Relaxed structures: R-3m Bi2Te3(0001) on P42/mnm GeO2(101)

4 cells of Bi2Te3(0001) on 3 of GeO2(101), with [1-210] along [010]; the film is strained by +3.6% and +0.1% in the plane and −2.2% along its normal. The learned potential PET-MAD placed the film on the substrate, for up to three pairs of terminations. DFT then relaxed up to 6 Å on each side of the interface, with the rest of the substrate held and the rest of the film rigid, and the same atoms of each slab alone.

The strained slab of R-3m Bi2Te3(0001) alone (24 Bi and 36 Te atoms), relaxed in r2SCAN+rVV10:
60
Lattice="4.3996 0 0 0 15.7674 0 0 0 43.2" pbc="T T F"
Te 3.236 0.214 7.611
Te 1.036 4.157 7.612
Te 3.236 8.098 7.611
Te 1.036 12.04 7.61
Bi 1.038 1.56 9.276
Bi 3.237 5.503 9.277
Bi 1.037 9.444 9.276
Bi 3.237 13.385 9.276
Te 3.236 2.905 11.285
Te 1.036 6.848 11.286
Te 3.236 10.789 11.286
Te 1.036 14.731 11.285
Bi 3.236 0.331 13.297
Bi 1.036 4.273 13.297
Bi 3.236 8.215 13.297
Bi 1.036 12.157 13.297
Te 1.034 1.662 14.975
Te 3.234 5.604 14.975
Te 1.034 9.546 14.975
Te 3.234 13.488 14.975
Te 3.238 2.906 17.923
Te 1.038 6.848 17.923
Te 3.238 10.789 17.923
Te 1.038 14.731 17.923
Bi 3.24 0.298 19.598
Bi 1.04 4.24 19.598
Bi 3.24 8.181 19.598
Bi 1.04 12.123 19.598
Te 1.035 1.626 21.594
Te 3.235 5.568 21.594
Te 1.035 9.51 21.594
Te 3.235 13.452 21.594
Bi 3.236 2.959 23.589
Bi 1.036 6.901 23.589
Bi 3.236 10.843 23.589
Bi 1.036 14.785 23.589
Te 3.234 0.348 25.267
Te 1.034 4.29 25.267
Te 3.234 8.232 25.267
Te 1.034 12.174 25.267
Te 1.038 1.592 28.215
Te 3.238 5.534 28.215
Te 1.038 9.475 28.215
Te 3.238 13.417 28.215
Bi 3.24 2.926 29.89
Bi 1.04 6.868 29.89
Bi 3.24 10.809 29.89
Bi 1.04 14.751 29.89
Te 3.239 0.343 31.888
Te 1.039 4.284 31.888
Te 3.239 8.226 31.888
Te 1.039 12.168 31.888
Bi 1.042 1.692 33.922
Bi 3.242 5.634 33.922
Bi 1.042 9.576 33.922
Bi 3.242 13.518 33.922
Te 3.24 3.035 35.589
Te 1.04 6.976 35.589
Te 3.24 10.918 35.589
Te 1.04 14.86 35.589
